Relaxed structures: BiI3 on phosphorene

In the stack, the two sheets are strained by up to about 3% to share a cell.

The stack (Bi12I36P80), relaxed in r2SCAN+rVV10:
128
Lattice="15.1855 0 0 4.0644 19.7032 0 0 0 23.3202" pbc="T T F"
P 14.811 0.183 7.003
P 3.132 0.308 6.987
P 5.145 1.171 7.001
P 8.649 1.295 7.003
P 10.663 2.153 7.003
P 14.168 2.28 6.986
P 0.998 3.139 7.001
P 4.497 3.267 6.997
P 6.514 4.122 6.998
P 10.02 4.249 6.994
P 12.032 5.109 7.004
P 15.534 5.236 6.995
P 2.365 6.093 6.997
P 5.872 6.22 7.001
P 7.883 7.081 7
P 11.388 7.206 6.999
P 13.405 8.062 6.994
P 1.718 8.19 7.001
P 3.732 9.05 6.999
P 7.238 9.177 6.999
P 9.255 10.032 6.99
P 12.756 10.159 7.001
P 14.77 11.02 6.994
P 3.091 11.147 7.003
P 5.106 12.004 6.998
P 8.608 12.129 7.001
P 10.622 12.99 6.987
P 14.125 13.117 7.003
P 16.141 13.976 7.001
P 4.458 14.1 6.997
P 6.471 14.961 6.992
P 9.976 15.086 7.002
P 11.992 15.946 7.001
P 15.494 16.072 6.992
P 17.508 16.932 6.992
P 5.827 17.058 7.002
P 7.843 17.915 7.002
P 11.344 18.042 6.989
P 13.36 18.902 6.999
P 16.862 19.028 7.002
P 2.387 0.678 9.069
P 5.887 0.802 9.089
P 7.908 1.661 9.092
P 11.406 1.79 9.091
P 13.423 2.645 9.07
P 1.738 2.772 9.091
P 3.758 3.629 9.087
P 7.256 3.761 9.084
P 9.273 4.618 9.075
P 12.778 4.743 9.092
P 14.796 5.6 9.083
P 3.108 5.73 9.084
P 5.126 6.584 9.087
P 8.627 6.714 9.086
P 10.644 7.572 9.084
P 14.143 7.702 9.081
P 16.161 8.555 9.089
P 4.481 8.682 9.084
P 6.499 9.538 9.088
P 9.99 9.673 9.079
P 12.012 10.527 9.088
P 15.518 10.653 9.078
P 17.534 11.51 9.092
P 5.843 11.64 9.087
P 7.866 12.497 9.089
P 11.365 12.622 9.071
P 13.379 13.481 9.093
P 16.884 13.609 9.089
P 3.72 14.471 9.083
P 7.215 14.593 9.078
P 9.232 15.452 9.092
P 12.733 15.582 9.091
P 14.757 16.438 9.078
P 18.248 16.562 9.076
P 5.082 17.422 9.091
P 8.584 17.552 9.093
P 10.602 18.41 9.074
P 14.102 18.531 9.085
P 16.122 19.393 9.092
P 4.436 19.524 9.092
I 2.885 0.177 12.705
I 10.47 0.184 12.701
I 6.649 2.394 12.707
I 14.249 2.398 12.71
I 2.873 4.52 12.702
I 10.473 4.516 12.7
I 6.766 6.749 12.699
I 14.357 6.749 12.707
I 2.94 8.967 12.699
I 10.544 8.959 12.714
I 6.765 11.088 12.704
I 14.347 11.087 12.697
I 3.058 13.312 12.704
I 10.65 13.322 12.705
I 6.829 15.538 12.704
I 14.421 15.527 12.71
I 10.646 17.649 12.7
I 18.24 17.66 12.703
Bi 4.14 2.357 14.515
Bi 11.733 2.361 14.513
Bi 15.55 4.546 14.516
Bi 7.96 4.55 14.511
Bi 8.025 8.925 14.514
Bi 15.621 8.93 14.512
Bi 4.249 11.114 14.512
Bi 11.848 11.119 14.515
Bi 4.321 15.498 14.514
Bi 11.908 15.492 14.515
Bi 8.137 17.682 14.514
Bi 15.73 17.685 14.515
I 5.333 0.16 16.319
I 12.925 0.157 16.319
I 1.631 2.389 16.322
I 9.224 2.39 16.32
I 5.447 4.511 16.314
I 13.04 4.511 16.315
I 1.626 6.728 16.318
I 9.218 6.726 16.318
I 5.518 8.956 16.321
I 13.108 8.958 16.321
I 9.331 11.078 16.315
I 16.926 11.078 16.314
I 5.51 13.295 16.317
I 13.104 13.293 16.319
I 9.402 15.524 16.323
I 16.994 15.526 16.32
I 5.624 17.646 16.315
I 13.22 17.648 16.314
